Relaxed point defects in Mg2PtO4 (P1)

Each is one defect in a periodic cell, named by the atoms that it adds and removes. Nearby atoms may have rearranged, and its site needn't be the most stable one. Unless it was free, the lattice is the bulk crystal's, which may come from another functional.

One interstitial Pt atom (Mg32O64Pt17, charge +2), loosely relaxed in r2SCAN:
113
Lattice="-6.0198 -5.9118 -8.4796 0.0098 -12.01 0.0351 -6.1825 5.9004 8.4826" pbc="T T T"
O -5.998 -16.253 -6.476
Pt -4.585 -14.746 -6.41
O -6.021 -10.547 -6.398
O -6.111 -13.419 -6.217
Mg -7.616 -11.906 -6.216
Mg -7.564 -8.853 -6.229
O -6.192 -7.38 -6.211
Mg -7.598 -5.953 -6.242
Mg -4.497 -10.167 -5.109
Mg -4.435 -4.652 -5.035
O -7.625 -14.807 -4.22
O -7.65 -12.058 -4.199
O -4.576 -11.975 -4.206
O -7.639 -8.786 -4.215
O -7.67 -5.998 -4.195
Mg -6.152 -13.417 -4.099
Pt -3.062 -13.395 -4.107
Mg -6.178 -7.365 -4.142
Pt -3.072 -7.382 -4.105
O -4.606 -8.71 -3.931
O -4.614 -6.09 -3.924
O -4.573 -2.836 -3.948
Mg -7.68 -10.4 -3.157
Mg -7.684 -4.378 -3.127
O -9.339 -7.525 -2.177
O -9.297 -13.514 -2.14
O -3.202 -13.44 -2.07
Mg -4.64 -11.93 -2.094
O -5.978 -13.432 -2.043
O -9.319 -10.521 -2.047
Pt -4.637 -8.909 -1.965
O -6.02 -7.456 -1.974
O -3.204 -7.461 -2.036
Mg -4.663 -5.961 -1.965
O -9.319 -4.432 -1.979
Pt -4.625 -2.915 -1.968
O -6.032 -10.399 -1.932
O -3.248 -10.426 -1.937
O -6.036 -4.384 -1.904
O -3.245 -4.424 -1.901
Mg -1.464 -7.521 -1.052
Mg -7.632 -1.523 -1.055
Mg -1.519 -1.514 -1.064
Mg -7.702 -7.531 -1.028
O -10.747 -9.236 -0.255
O -10.733 -11.896 -0.084
Pt -9.215 -10.537 -0.026
Pt -0.06 -10.533 -0.032
O -10.737 -5.811 -0.049
Pt -9.217 -4.484 0.043
Pt -0.056 -4.47 0.046
O -10.74 -3.1 -0.046
O -7.693 -11.855 0.149
O -1.589 -11.851 0.138
O -4.629 -11.833 0.07
Pt -6.179 -10.513 0.125
Pt -3.093 -10.509 0.111
O -7.721 -9.179 0.122
O -1.561 -9.166 0.106
O -4.639 -9.148 0.077
O -7.719 -5.82 0.112
O -4.631 -5.816 0.115
O -1.555 -5.82 0.111
Pt -6.178 -4.487 0.143
Pt -3.091 -4.487 0.135
O -4.636 -3.148 0.145
O -1.578 -3.134 0.143
O -7.709 -3.143 0.153
Mg -10.798 -1.415 1.242
Mg -4.703 -7.434 1.341
Mg -4.695 -1.433 1.324
Mg -10.805 -6.244 1.906
O -9.278 -10.322 2.005
O -6.301 -10.528 2.128
O -2.931 -10.511 2.102
O -9.239 -4.646 2.068
O -6.307 -4.505 2.139
O -2.921 -4.484 2.122
Mg -1.607 -8.971 2.236
O -6.37 -7.512 2.229
O -6.35 -1.512 2.208
O -2.994 -1.474 2.249
Mg -7.646 -0.065 2.228
Mg -7.632 -8.993 2.25
O -9.257 -7.503 2.341
O -2.978 -7.487 2.265
Mg -7.637 -6.002 2.259
Mg -7.685 -2.967 2.252
O -9.183 -1.453 2.342
Mg -4.598 -4.55 3.16
Mg -4.602 1.434 3.154
Mg -6.226 -7.498 4.249
Mg -6.219 -1.484 4.211
O -7.797 -8.901 4.288
Pt -3.118 -7.516 4.283
O -4.638 -6.157 4.301
O -7.79 -6.126 4.284
O -7.796 -2.885 4.255
O -4.631 -2.873 4.257
Pt -3.128 -1.485 4.253
O -7.813 -0.08 4.267
O -4.645 -0.12 4.323
O -4.636 -8.919 4.395
Mg -7.822 -4.483 5.343
Mg -7.814 1.526 5.384
Mg -4.72 -6.099 6.295
Pt -4.716 -3.095 6.27
O -6.073 -1.603 6.29
Mg -4.722 -0.083 6.326
O -6.084 -7.593 6.35
O -6.136 -4.588 6.412
Pt -4.709 2.962 6.365
O -6.131 1.503 6.493

One interstitial Pt atom (Mg32O64Pt17, charge +3, atomic moments summing to 1 μB), loosely relaxed in r2SCAN:
113
Lattice="-6.0198 -5.9118 -8.4796 0.0098 -12.01 0.0351 -6.1825 5.9004 8.4826" pbc="T T T"
O -6.061 -16.343 -6.42
O -6.013 -10.53 -6.413
Pt -4.6 -14.908 -6.206
O -6.072 -13.49 -6.173
Mg -7.645 -11.869 -6.204
Mg -7.532 -8.839 -6.221
O -6.06 -7.217 -6.202
Mg -4.617 -5.634 -5.809
Mg -4.465 -10.159 -5.099
O -7.644 -14.776 -4.204
O -7.679 -12.013 -4.193
O -4.577 -11.921 -4.199
O -7.611 -8.767 -4.216
O -7.694 -6.003 -4.202
Mg -6.197 -13.349 -4.071
Pt -3.055 -13.321 -4.088
Pt -3.083 -7.353 -4.099
Mg -6.189 -7.334 -4.061
O -4.592 -14.634 -3.985
O -4.589 -5.999 -3.964
O -4.629 -8.677 -3.933
Mg -7.693 -10.368 -3.126
Mg -7.672 -4.368 -3.148
O -9.311 -13.512 -2.127
O -3.22 -13.393 -2.063
Mg -4.652 -11.893 -2.084
O -9.325 -7.504 -2.137
O -3.201 -7.441 -2.052
O -5.986 -13.403 -2.038
O -9.317 -10.486 -1.97
Pt -4.641 -8.884 -1.959
O -6.011 -7.415 -1.962
Mg -4.647 -5.904 -2.014
O -9.32 -4.455 -2.003
Pt -4.634 -2.884 -2.024
O -6.043 -10.363 -1.911
O -3.251 -10.396 -1.929
O -6.035 -4.352 -1.929
O -3.244 -4.382 -1.909
Mg -7.636 -1.516 -1.054
Mg -1.529 -1.51 -1.094
Mg -7.682 -7.522 -0.987
Mg -1.483 -7.505 -1.032
O -10.753 -9.222 -0.057
O -10.738 -5.846 -0.052
O -10.737 -3.185 -0.105
O -10.74 -11.901 0.026
Pt -9.213 -10.54 0.046
Pt -0.081 -10.535 0.022
Pt -9.205 -4.52 0.023
Pt -0.063 -4.501 0.023
O -4.638 -11.809 0.074
O -1.61 -11.847 0.13
Pt -6.182 -10.492 0.142
Pt -3.105 -10.491 0.115
O -1.563 -9.159 0.131
O -4.642 -9.124 0.083
O -7.683 -5.811 0.132
O -4.619 -5.774 0.086
O -1.583 -5.81 0.137
Pt -6.168 -4.458 0.118
Pt -3.089 -4.447 0.125
O -7.728 -3.141 0.147
O -4.63 -3.097 0.05
O -7.686 -11.846 0.161
O -7.738 -9.173 0.174
O -1.543 -3.112 0.15
Mg -10.804 -1.65 1.056
Mg -4.706 -7.4 1.336
Mg -4.693 -1.413 1.324
Mg -10.808 -6.286 1.913
O -6.308 -10.522 2.146
O -2.962 -10.5 2.108
O -9.294 -10.443 2.082
O -9.223 -4.648 2.051
O -6.27 -4.479 2.118
O -2.931 -4.442 2.116
O -6.371 -7.502 2.231
Mg -7.677 -2.979 2.248
O -6.352 -1.528 2.217
Mg -1.636 -0.019 2.246
Mg -7.635 -8.99 2.296
Mg -1.634 -8.966 2.265
O -2.983 -7.459 2.275
Mg -7.595 -5.972 2.277
O -2.985 -1.492 2.271
O -9.298 -1.33 2.324
Mg -7.628 -0.055 2.253
O -9.306 -7.581 2.37
Mg -4.59 -4.535 3.183
Mg -4.62 1.438 3.174
O -7.829 -2.888 4.24
Mg -6.23 -1.501 4.237
O -7.793 -8.839 4.321
Mg -6.218 -7.469 4.263
Pt -3.133 -7.491 4.293
O -7.742 -6.08 4.297
O -4.643 -6.126 4.331
Pt -3.13 -1.496 4.285
O -7.774 -0.113 4.283
O -4.652 -0.143 4.323
O -4.64 -8.896 4.383
O -4.629 -2.903 4.381
Mg -7.873 1.531 5.323
Mg -7.802 -4.457 5.372
Mg -4.713 -6.076 6.327
O -6.079 -1.598 6.331
Mg -4.733 -0.077 6.32
Pt -4.712 2.944 6.337
O -6.06 -7.584 6.379
Pt -4.704 -3.058 6.381
O -6.119 -4.549 6.485
O -6.151 1.489 6.465

O in place of one Mg atom (Mg31O65Pt16, charge +2), loosely relaxed in r2SCAN:
112
Lattice="-6.0198 -5.9118 -8.4796 0.0098 -12.01 0.0351 -6.1825 5.9004 8.4826" pbc="T T T"
O -6.168 -16.419 -6.373
O -6.178 -10.41 -6.388
Mg -7.543 -14.892 -6.212
O -6.214 -13.414 -6.21
Mg -7.554 -11.926 -6.215
Mg -7.581 -8.884 -6.225
O -6.248 -7.404 -6.237
Mg -7.589 -5.924 -6.235
Mg -4.547 -10.437 -5.274
Mg -4.541 -4.448 -5.3
O -7.668 -14.772 -4.155
Mg -6.128 -13.375 -4.198
O -7.687 -12.024 -4.166
O -7.684 -8.783 -4.187
Mg -6.145 -7.377 -4.224
Pt -3.067 -7.378 -4.171
O -7.709 -6.025 -4.179
Pt -9.13 -13.424 -4.148
Pt -3.061 -13.368 -4.138
O -4.576 -12.025 -4.087
O -4.565 -6.01 -4.115
O -4.549 -14.792 -4.024
O -4.563 -8.796 -4.04
Mg -7.717 -10.386 -3.103
Mg -7.729 -4.388 -3.117
O -9.309 -13.478 -2.093
O -5.997 -13.461 -2.068
O -3.226 -13.458 -2.085
Mg -4.662 -11.941 -2.069
O -9.33 -7.485 -2.114
O -3.224 -7.461 -2.099
O -5.998 -7.444 -2.096
Mg -4.652 -5.937 -2.113
Pt -4.64 -2.924 -2.057
O -9.359 -10.461 -1.957
Pt -4.638 -8.922 -2.043
O -6.047 -4.395 -1.954
O -6.049 -10.396 -1.931
O -3.256 -10.423 -1.922
O -9.336 -4.452 -1.94
O -3.246 -4.422 -1.949
Mg -7.642 -7.509 -1.074
Mg -1.521 -7.504 -1.051
Mg -7.633 -1.503 -1.043
Mg -1.551 -1.515 -1.043
O -10.717 -11.82 0.035
O -10.742 -9.123 0.013
O -4.641 -9.098 0.034
O -10.737 -5.836 0.03
O -4.643 -5.833 0.027
O -10.74 -3.131 0.003
O -4.65 -3.116 0.011
O -7.682 -11.806 0.136
O -4.641 -11.812 0.061
O -1.596 -11.814 0.124
Pt -9.203 -10.484 0.103
Pt -6.173 -10.468 0.129
Pt -3.101 -10.484 0.118
Pt -0.066 -10.488 0.106
O -1.589 -9.138 0.134
O -7.689 -5.842 0.143
O -1.594 -5.819 0.107
Pt -9.214 -4.496 0.099
Pt -6.179 -4.492 0.103
Pt -3.109 -4.488 0.093
Pt -0.07 -4.484 0.094
O -1.605 -3.151 0.128
O -7.698 -3.149 0.131
O -7.678 -9.1 0.179
Mg -4.526 -7.429 1.217
Mg -10.776 -7.427 1.323
Mg -10.81 -1.412 1.295
Mg -4.706 -1.41 1.299
O -9.101 -10.501 2.096
O -2.969 -10.491 2.105
O -6.259 -10.434 2.138
O -9.119 -4.453 2.091
O -6.274 -4.534 2.111
O -2.979 -4.511 2.082
O -6.333 -1.484 2.241
Mg -7.679 -0.005 2.248
Mg -7.744 -9.026 2.318
O -9.079 -7.469 2.328
O -2.988 -7.505 2.337
O -6.228 -7.405 2.285
Mg -7.761 -5.914 2.316
Mg -7.687 -2.945 2.25
O -9.14 -1.466 2.303
O -3.037 -1.486 2.301
Mg -4.603 -4.488 3.154
Mg -4.598 1.418 3.174
O -6.03 -7.344 3.642
O -7.904 -8.883 4.307
O -4.548 -6.149 4.314
O -7.984 -6.025 4.32
O -7.778 -2.864 4.288
Mg -6.228 -1.471 4.257
Pt -3.148 -1.496 4.303
O -7.79 -0.1 4.301
O -4.654 -2.913 4.424
O -4.646 -0.131 4.366
O -4.457 2.975 4.47
Mg -7.81 -4.425 5.429
Mg -7.793 1.527 5.385
Mg -4.779 -6.089 6.373
Pt -4.718 -3.039 6.423
O -6.081 -1.561 6.376
Mg -4.732 -0.051 6.374
Pt -4.705 2.969 6.411
O -6.119 -4.517 6.517
O -6.114 1.502 6.51
O -6.036 4.4 6.547

O in place of one Mg atom (Mg31O65Pt16, charge -2), loosely relaxed in r2SCAN:
112
Lattice="-6.0198 -5.9118 -8.4796 0.0098 -12.01 0.0351 -6.1825 5.9004 8.4826" pbc="T T T"
O -6.181 -10.43 -6.391
O -6.181 -16.365 -6.347
Mg -7.606 -5.915 -6.276
Mg -7.588 -14.859 -6.179
O -6.238 -13.393 -6.197
Mg -7.591 -11.922 -6.202
O -6.268 -7.393 -6.233
Mg -4.533 -10.452 -5.296
Mg -4.532 -4.451 -5.318
Mg -6.154 -7.376 -4.267
Mg -6.131 -13.368 -4.182
O -7.691 -8.788 -4.232
Pt -3.096 -7.378 -4.218
O -7.714 -6.019 -4.212
O -7.675 -14.77 -4.148
Pt -3.069 -13.395 -4.146
O -7.699 -12.02 -4.142
O -4.574 -11.998 -4.084
O -4.584 -8.808 -4.08
O -4.596 -5.999 -4.128
O -4.583 -14.81 -4.047
Mg -7.709 -10.365 -3.123
Mg -7.709 -4.397 -3.14
O -6.025 -7.457 -2.158
O -5.993 -13.451 -2.055
O -3.273 -13.496 -2.142
Mg -4.597 -11.958 -2.066
Pt -4.643 -8.918 -2.071
O -9.312 -7.48 -2.131
O -3.236 -7.453 -2.139
Mg -4.675 -5.945 -2.124
Pt -4.638 -2.933 -2.073
O -9.322 -1.479 -2.096
O -6.039 -10.4 -1.961
O -3.263 -4.46 -1.958
O -6.076 -4.443 -1.96
O -9.322 -10.409 -1.945
O -3.238 -10.387 -1.914
O -9.297 -4.527 -1.95
Mg -7.623 -7.496 -1.067
Mg -1.548 -7.502 -1.082
Mg -7.628 -1.51 -1.035
O -10.703 -11.716 0.048
O -10.708 -9.054 0.002
O -4.707 -9.045 -0.006
O -10.7 -5.9 0.007
O -4.698 -5.879 0.003
O -10.703 -3.227 -0.008
O -4.649 -3.135 -0.001
O -7.692 -11.804 0.119
O -4.626 -11.79 0.06
Pt -6.167 -10.465 0.104
Pt -9.19 -10.428 0.107
Pt -3.115 -10.415 0.142
Pt -0.089 -10.418 0.129
O -7.647 -9.089 0.131
O -7.659 -5.868 0.128
O -1.606 -5.871 0.116
Pt -9.191 -4.552 0.091
Pt -6.177 -4.507 0.093
Pt -3.116 -4.53 0.092
Pt -0.08 -4.535 0.083
O -1.613 -3.269 0.132
O -7.706 -3.154 0.124
O -1.622 -11.665 0.188
O -1.609 -9.06 0.174
Mg -10.975 -1.434 1.08
Mg -10.79 -7.424 1.336
Mg -4.708 -7.418 1.312
Mg -4.705 -1.421 1.254
O -9.08 -10.455 2.1
O -6.268 -10.49 2.105
O -2.997 -10.446 2.14
O -9.088 -4.512 2.091
O -6.267 -4.497 2.104
O -3.002 -4.52 2.097
Mg -7.71 -2.959 2.233
Mg -1.582 -2.954 2.189
O -9.217 -1.466 2.231
O -6.354 -1.481 2.202
Mg -7.715 0 2.227
Mg -7.669 -8.948 2.266
O -9.112 -7.476 2.29
O -6.311 -7.489 2.278
O -3.043 -7.468 2.336
Mg -7.671 -6.019 2.273
O -3.059 -1.474 2.277
Mg -4.624 -4.566 3.202
Mg -4.637 1.457 3.176
Mg -6.249 -1.462 4.228
O -7.744 -8.873 4.294
Mg -6.246 -7.476 4.254
Pt -3.153 -7.483 4.347
O -7.769 -6.117 4.32
O -7.782 -2.875 4.268
Pt -3.158 -1.489 4.28
O -7.806 -0.083 4.286
O -4.653 -8.901 4.434
O -4.681 -6.114 4.435
O -4.671 -2.906 4.405
O -4.672 -0.111 4.352
Mg -7.814 -4.492 5.384
Mg -7.813 1.583 5.4
Mg -4.714 -6.007 6.442
Pt -4.714 -3.016 6.415
O -6.094 -1.555 6.358
Mg -4.721 -0.07 6.363
Pt -4.674 2.911 6.405
O -5.984 4.385 6.398
O -6.132 -4.473 6.539
O -6.103 1.447 6.492
O -6.376 4.545 7.774

O in place of one Mg atom (Mg31O65Pt16, charge -4), loosely relaxed in r2SCAN:
112
Lattice="-6.0198 -5.9118 -8.4796 0.0098 -12.01 0.0351 -6.1825 5.9004 8.4826" pbc="T T T"
Pt -6.062 -16.395 -8.368
O -6.179 -10.458 -6.397
O -6.197 -4.464 -6.38
O -6.281 -7.475 -6.322
Mg -7.561 -14.962 -6.224
O -6.223 -13.442 -6.221
Mg -7.584 -11.969 -6.23
Mg -4.535 -10.453 -5.29
Mg -4.533 -4.407 -5.332
O -4.559 -6.096 -4.433
O -7.712 -8.826 -4.281
Mg -6.132 -7.324 -4.307
O -7.734 -6.033 -4.325
O -7.665 -14.844 -4.17
Mg -6.131 -13.414 -4.2
O -7.664 -12.039 -4.167
Pt -3.052 -7.388 -4.192
Pt -9.133 -13.424 -4.139
Pt -3.033 -13.39 -4.146
O -4.558 -12.024 -4.112
O -4.542 -8.831 -4.105
O -4.547 -14.803 -4.032
Mg -7.677 -10.368 -3.126
Mg -7.641 -4.511 -3.113
O -6.26 -7.901 -2.318
O -3.162 -7.576 -2.162
O -9.296 -13.461 -2.066
O -3.182 -13.484 -2.129
O -5.991 -13.419 -2.101
Mg -4.606 -11.97 -2.097
Pt -4.601 -8.967 -2.096
O -9.279 -7.374 -2.144
Pt -4.635 -2.915 -2.051
O -6.019 -10.466 -1.966
Pt -10.654 -8.863 -2.01
O -3.19 -10.467 -1.941
O -9.256 -10.368 -1.934
O -6.282 -6.464 -1.934
O -9.321 -4.419 -1.92
O -3.21 -4.336 -1.932
O -6.203 -4.11 -1.846
Mg -7.6 -1.532 -1.055
Mg -1.543 -1.532 -1.066
Mg -1.54 -7.585 -1.05
Mg -7.714 -7.399 -0.937
O -10.206 -8.698 -0.051
O -4.711 -11.865 0.007
O -4.632 -9.062 -0.022
O -10.767 -3.091 0.014
O -4.629 -3.094 0.018
O -7.666 -11.834 0.14
O -10.624 -11.741 0.062
Pt -3.137 -10.571 0.105
Pt -6.149 -10.471 0.096
Pt -9.123 -10.374 0.114
O -1.637 -9.212 0.14
O -10.715 -5.805 0.05
O -1.595 -5.845 0.083
Pt -3.127 -4.511 0.076
Pt -0.071 -4.488 0.083
Pt -9.213 -4.439 0.145
Pt -6.168 -4.446 0.15
O -1.589 -3.174 0.083
O -7.579 -9.054 0.182
O -4.661 -5.773 0.214
O -7.71 -3.085 0.203
O -2.125 -0.224 0.181
O -7.714 -5.753 0.254
Mg -10.758 -7.418 1.324
Mg -4.681 -7.42 1.312
Mg -4.662 -1.397 1.261
Mg -10.789 -1.197 1.417
O -6.227 -10.472 2.111
O -3.025 -10.534 2.1
O -9.034 -10.427 2.117
O -2.969 -4.557 2.088
O -9.081 -4.452 2.138
Mg -1.609 -0.068 2.118
O -6.243 -4.483 2.176
Mg -1.595 -3.006 2.204
O -6.281 -1.464 2.248
Mg -7.647 0.009 2.24
Mg -7.625 -8.93 2.288
O -6.28 -7.467 2.317
O -3.009 -7.538 2.328
O -9.085 -7.437 2.329
Mg -7.636 -5.975 2.329
Mg -7.634 -2.941 2.298
O -3.072 -1.579 2.305
O -9.072 -1.467 2.266
Mg -4.576 -4.545 3.216
Mg -4.606 1.456 3.199
O -7.709 -8.869 4.329
Mg -6.181 -7.453 4.317
O -7.699 -2.872 4.326
Mg -6.201 -1.469 4.275
Pt -3.156 -1.506 4.279
O -7.756 -0.102 4.294
O -7.739 -6.102 4.366
O -4.599 -6.101 4.431
O -4.686 -2.916 4.432
O -4.653 -0.094 4.384
O -4.632 -8.903 4.464
Mg -7.72 -4.452 5.431
Mg -7.848 1.517 5.365
O -6.043 -7.525 6.429
O -6.052 -1.508 6.428
Mg -4.707 -0.015 6.386
Pt -4.699 2.992 6.439
Mg -4.686 -5.984 6.452
O -6.039 -4.436 6.548
O -6.115 1.522 6.504

O in place of one Mg atom (Mg31O65Pt16, charge +1, atomic moments summing to 2.7 μB), loosely relaxed in r2SCAN:
112
Lattice="-6.0198 -5.9118 -8.4796 0.0098 -12.01 0.0351 -6.1825 5.9004 8.4826" pbc="T T T"
O -6.175 -16.413 -6.37
O -6.177 -10.409 -6.387
Mg -7.556 -14.886 -6.204
O -6.219 -13.411 -6.213
Mg -7.555 -11.921 -6.21
Mg -7.585 -8.876 -6.223
O -6.251 -7.402 -6.242
Mg -7.592 -5.922 -6.231
Mg -4.546 -10.44 -5.271
Mg -4.548 -4.453 -5.292
O -7.66 -14.778 -4.158
Mg -6.121 -13.387 -4.198
O -7.654 -12.034 -4.151
O -7.68 -8.786 -4.188
Mg -6.144 -7.376 -4.23
Pt -3.071 -7.385 -4.173
O -7.698 -6.018 -4.178
Pt -9.115 -13.397 -4.129
Pt -3.067 -13.384 -4.141
O -4.566 -12.025 -4.081
O -4.579 -6.008 -4.108
O -4.571 -14.797 -4.018
O -4.575 -8.804 -4.039
Mg -7.724 -10.385 -3.104
Mg -7.718 -4.385 -3.119
O -9.295 -13.47 -2.072
O -5.993 -13.46 -2.056
O -3.223 -13.465 -2.081
Mg -4.658 -11.943 -2.069
O -9.331 -7.475 -2.106
O -3.227 -7.465 -2.097
O -5.998 -7.448 -2.09
Mg -4.652 -5.941 -2.115
Pt -4.641 -2.926 -2.051
Pt -4.64 -8.927 -2.043
O -9.323 -4.459 -1.95
O -9.347 -10.442 -1.934
O -6.049 -10.4 -1.928
O -3.251 -10.426 -1.924
O -6.045 -4.397 -1.945
O -3.249 -4.428 -1.944
Mg -7.643 -7.511 -1.074
Mg -1.52 -7.506 -1.06
Mg -7.625 -1.506 -1.027
Mg -1.537 -1.51 -1.046
O -10.721 -11.809 0.046
O -10.743 -9.118 0.019
O -4.64 -9.098 0.035
O -10.736 -5.83 0.023
O -4.636 -5.833 0.024
O -10.739 -3.129 0.002
O -4.647 -3.119 0.018
O -7.684 -11.806 0.141
O -4.641 -11.812 0.062
O -1.598 -11.808 0.126
Pt -9.205 -10.483 0.11
Pt -6.176 -10.469 0.134
Pt -3.102 -10.48 0.119
Pt -0.07 -10.481 0.111
O -1.595 -9.13 0.138
O -7.689 -5.843 0.137
O -1.592 -5.82 0.103
Pt -9.209 -4.495 0.092
Pt -6.177 -4.499 0.112
Pt -3.104 -4.489 0.096
Pt -0.071 -4.481 0.093
O -7.691 -3.152 0.14
O -1.605 -3.147 0.127
O -7.685 -9.107 0.17
Mg -4.528 -7.42 1.222
Mg -10.788 -7.42 1.315
Mg -10.817 -1.412 1.289
Mg -4.701 -1.404 1.309
O -9.112 -10.52 2.102
O -2.977 -10.483 2.11
O -6.268 -10.449 2.143
O -6.295 -7.502 2.14
O -6.272 -4.553 2.122
O -9.121 -4.464 2.088
O -2.972 -4.502 2.083
O -6.334 -1.495 2.235
Mg -7.765 -9.041 2.306
O -9.102 -7.48 2.326
O -2.991 -7.486 2.343
Mg -7.768 -5.934 2.31
Mg -7.686 -2.957 2.262
O -9.145 -1.477 2.298
O -3.033 -1.481 2.296
Mg -7.683 -0.016 2.255
Mg -4.59 -4.487 3.171
Mg -4.603 1.441 3.184
O -6.067 -7.442 3.503
O -7.965 -8.944 4.291
O -7.966 -6.038 4.306
O -7.761 -2.87 4.29
Mg -6.226 -1.468 4.257
Pt -3.145 -1.484 4.306
O -7.783 -0.11 4.304
O -4.416 -6.038 4.387
O -4.653 -2.894 4.428
O -4.653 -0.112 4.362
O -4.468 3.061 4.442
Mg -7.804 -4.439 5.413
Mg -7.796 1.503 5.394
Mg -4.775 -6.076 6.375
Pt -4.716 -3.029 6.426
O -6.076 -1.548 6.38
Mg -4.727 -0.037 6.365
Pt -4.699 2.982 6.415
O -6.122 -4.503 6.525
O -6.112 1.513 6.511
O -6.034 4.435 6.569

O in place of one Mg atom (Mg31O65Pt16, charge -1, atomic moments summing to 0.9 μB), loosely relaxed in r2SCAN:
112
Lattice="-6.0198 -5.9118 -8.4796 0.0098 -12.01 0.0351 -6.1825 5.9004 8.4826" pbc="T T T"
O -6.178 -10.417 -6.375
O -6.166 -16.38 -6.335
Mg -7.597 -8.862 -6.256
Mg -7.579 -14.866 -6.18
O -6.239 -13.393 -6.211
Mg -7.588 -11.918 -6.208
O -6.245 -7.396 -6.214
Mg -7.594 -5.917 -6.228
Mg -4.528 -10.454 -5.28
Mg -4.526 -4.447 -5.289
Mg -6.122 -13.367 -4.194
Pt -3.062 -13.397 -4.161
O -7.697 -12.022 -4.152
O -7.68 -8.781 -4.208
Mg -6.146 -7.38 -4.226
Pt -3.068 -7.388 -4.174
O -7.702 -6.018 -4.174
O -7.672 -14.766 -4.149
O -4.566 -12.001 -4.087
O -4.567 -8.81 -4.056
O -4.577 -6.012 -4.112
O -4.576 -14.81 -4.046
Mg -7.683 -10.37 -3.125
Mg -7.717 -4.381 -3.13
O -9.324 -13.462 -2.078
O -3.272 -13.505 -2.15
O -5.993 -13.449 -2.07
Mg -4.593 -11.965 -2.071
Pt -4.636 -8.932 -2.051
O -9.322 -7.464 -2.1
O -6.015 -7.467 -2.112
O -3.232 -7.463 -2.105
Mg -4.668 -5.942 -2.11
Pt -4.645 -2.933 -2.08
O -9.301 -10.407 -1.951
O -6.084 -4.439 -1.955
O -3.256 -4.444 -1.954
O -6.028 -10.417 -1.949
O -3.225 -10.408 -1.903
O -9.343 -4.446 -1.949
Mg -1.539 -7.508 -1.056
Mg -7.625 -1.511 -1.062
Mg -7.632 -7.509 -1.04
O -10.754 -11.831 0.014
O -10.698 -9.098 0.01
O -4.688 -9.083 0.01
O -10.708 -5.856 0.014
O -4.687 -5.849 0.002
O -10.749 -3.131 0.002
O -4.648 -3.131 -0.001
O -7.689 -11.84 0.126
O -4.621 -11.799 0.065
Pt -9.201 -10.498 0.102
Pt -6.173 -10.489 0.112
Pt -0.078 -10.452 0.143
O -7.7 -9.151 0.127
O -7.702 -5.822 0.107
O -1.596 -5.846 0.12
Pt -9.211 -4.495 0.098
Pt -6.185 -4.489 0.095
Pt -3.116 -4.513 0.098
Pt -0.086 -4.503 0.104
O -7.708 -3.127 0.124
Pt -3.101 -10.443 0.154
O -1.588 -9.09 0.182
O -1.615 -3.239 0.172
O -1.601 -11.7 0.255
Mg -10.794 -7.421 1.323
Mg -4.691 -7.411 1.286
Mg -10.839 -1.419 1.28
Mg -4.681 -1.424 1.271
O -9.092 -10.511 2.091
O -6.271 -10.498 2.11
O -9.095 -4.487 2.085
O -6.27 -4.502 2.103
O -2.999 -4.51 2.098
O -2.992 -10.453 2.151
O -6.333 -7.499 2.187
Mg -7.693 -6.015 2.243
O -6.32 -1.49 2.228
Mg -7.694 -8.97 2.251
O -9.118 -7.483 2.275
O -3.035 -7.475 2.321
Mg -7.673 -2.966 2.257
O -9.149 -1.481 2.29
O -3.041 -1.472 2.307
Mg -7.679 -0.015 2.253
Mg -4.622 -4.537 3.191
Mg -4.636 1.444 3.18
Mg -6.229 -7.467 4.14
O -7.727 -8.876 4.277
Pt -3.144 -7.482 4.326
O -7.76 -6.119 4.287
O -7.758 -2.884 4.297
Mg -6.23 -1.469 4.252
Pt -3.151 -1.483 4.307
O -7.781 -0.095 4.315
O -4.647 -8.902 4.438
O -4.675 -6.115 4.381
O -4.66 -2.898 4.427
O -4.664 -0.104 4.38
Mg -7.801 -4.514 5.389
Mg -7.818 1.577 5.385
O -6.018 -7.583 6.256
Mg -4.655 -5.956 6.364
Pt -4.709 -3.017 6.432
O -6.083 -1.557 6.389
Mg -4.736 -0.052 6.382
Pt -4.697 2.953 6.407
O -6.115 -4.497 6.545
O -6.116 1.493 6.51
O -6.934 4.569 7.213
